Relaxed surfaces of IrInSn (F-43m)

Miller indices refer to the conventional cell with roughly a = 6.3 Å. A slab's termination, or an adsorbate's site, needn't be the most stable one. Unless it was free, the lattice is the bulk crystal's, which may come from another functional.

A (111) slab (4 In, 4 Ir and 4 Sn atoms), relaxed in r2SCAN+rVV10 with the first 6 atoms held:
12
Lattice="4.4694 0 0 -2.2347 3.8706 0 0 0 27.1125" pbc="T T F"
In 0 0 10.819
Ir 0 2.58 11.732
Sn 2.235 1.29 12.644
In 0 2.58 14.469
Ir 2.235 1.29 15.381
Sn 0 0 16.293
In 2.235 1.29 7.159
Ir 0 0 8.128
Sn 0 2.58 8.986
In 2.235 1.29 18.107
Ir 0 0 18.994
Sn 0 2.58 19.905

A (331) slab (10 In, 10 Ir and 10 Sn atoms), relaxed in r2SCAN+rVV10 with the first 12 atoms held:
30
Lattice="4.4694 0 0 2.2347 9.7409 0 0 0 28.1157" pbc="T T F"
In 2.235 2.563 11.52
Ir 4.469 1.025 11.883
Sn 4.469 9.228 12.245
In 4.469 6.152 12.97
Ir 2.235 4.614 13.333
Sn 4.469 3.076 13.695
In 0 0 14.42
Ir 4.469 8.203 14.783
Sn 2.235 6.665 15.145
In 2.235 3.589 15.87
Ir 4.469 2.051 16.233
Sn 2.235 0.513 16.596
In 2.235 1.636 7.172
Ir 4.469 0.08 7.667
Sn 4.469 8.325 7.89
In 4.469 5.106 8.488
Ir 2.235 3.615 9.028
Sn 4.469 2.086 9.383
In 2.235 8.717 10.092
Ir 4.469 7.172 10.399
Sn 2.235 5.647 10.79
In 4.469 7.179 17.319
Ir 2.235 5.651 17.709
Sn 4.469 4.101 18.034
In 4.469 1 18.722
Ir 4.469 9.215 19.111
Sn 2.235 7.743 19.529
In 2.235 4.609 20.294
Ir 4.469 3.032 20.439
Sn 2.235 1.536 20.865

A (110) slab (14 In, 14 Ir and 14 Sn atoms), relaxed in r2SCAN+rVV10 with the first 24 atoms held:
42
Lattice="4.4694 0 0 0 12.6415 0 0 0 29.983" pbc="T T F"
Ir 0 0 11.639
In 2.235 1.58 11.639
Sn 2.235 4.741 11.639
Ir 0 6.321 11.639
In 2.235 7.901 11.639
Sn 2.235 11.061 11.639
Sn 0 1.58 13.874
Ir 2.235 3.16 13.874
In 0 4.741 13.874
Sn 0 7.901 13.874
Ir 2.235 9.481 13.874
In 0 11.061 13.874
Ir 0 0 16.109
In 2.235 1.58 16.109
Sn 2.235 4.741 16.109
Ir 0 6.321 16.109
In 2.235 7.901 16.109
Sn 2.235 11.061 16.109
Sn 0 1.58 18.344
Ir 2.235 3.16 18.344
In 0 4.741 18.344
Sn 0 7.901 18.344
Ir 2.235 9.481 18.344
In 0 11.061 18.344
In 2.235 7.945 7.214
Sn 2.235 4.796 7.261
Ir 0 6.344 7.352
In 0 11.085 9.267
Sn 0 1.614 9.356
Ir 2.235 3.159 9.427
In 0 4.727 9.458
Sn 0 7.935 9.454
Ir 2.235 9.493 9.458
Ir 0 0.024 20.529
In 2.235 7.893 20.528
Sn 2.235 11.103 20.522
Sn 2.235 4.774 20.622
Ir 0 6.329 20.551
In 2.235 1.615 20.733
Ir 2.235 9.517 22.632
Sn 0 7.97 22.717
In 0 11.116 22.765

A (111) slab (2 In, 2 Ir and 2 Sn atoms), relaxed in RPBE with the first 3 atoms held:
6
Lattice="4.5715 0 0 -2.2858 3.9591 0 0 0 19.939" pbc="T T F"
In 2.286 1.32 5.85
Ir 0 0 6.853
Sn 0 2.639 7.786
In 0 0 9.617
Ir 0 2.639 10.531
Sn 2.286 1.32 11.489

A (111) slab with H added as an adsorbate (1 H, 6 In, 6 Ir and 6 Sn atoms), relaxed in RPBE with the first 9 atoms held:
19
Lattice="0 7.9181 0 -6.8573 3.9591 0 0 0 19.939" pbc="T T F"
Sn -2.286 1.32 5.915
Sn -4.572 5.279 5.915
Sn 0 5.279 5.915
Ir -4.572 2.639 6.853
Ir 0 2.639 6.853
Ir -2.286 6.598 6.853
In 0 0 7.786
In -2.286 3.959 7.786
In -4.572 7.918 7.786
Sn 0 2.611 9.607
Sn -4.598 2.655 9.606
Sn -2.261 6.613 9.607
Ir -2.286 3.959 10.517
Ir -4.571 7.919 10.517
Ir -0.001 0.001 10.69
In -2.338 1.35 11.562
In 0 5.22 11.56
In -4.521 5.308 11.56
H -0.026 0.015 12.328

A (111) slab with H added as an adsorbate (1 H, 6 In, 6 Ir and 6 Sn atoms), relaxed in RPBE with the first 9 atoms held:
19
Lattice="0 7.9181 0 -6.8573 3.9591 0 0 0 19.939" pbc="T T F"
In -2.286 1.32 5.85
In -4.572 5.279 5.85
In 0 5.279 5.85
Ir 0 0 6.853
Ir -2.286 3.959 6.853
Ir -4.572 7.918 6.853
Sn -4.572 2.639 7.786
Sn 0 2.639 7.786
Sn -2.286 6.598 7.786
In -0.001 0.045 9.612
In -2.244 3.935 9.613
In -4.612 7.896 9.613
Ir -4.571 2.64 10.523
Ir -2.287 6.598 10.524
Ir -6.856 6.598 10.757
Sn -4.512 5.244 11.498
Sn 0 5.349 11.501
Sn -2.346 9.202 11.5
H -0.006 2.646 12.375
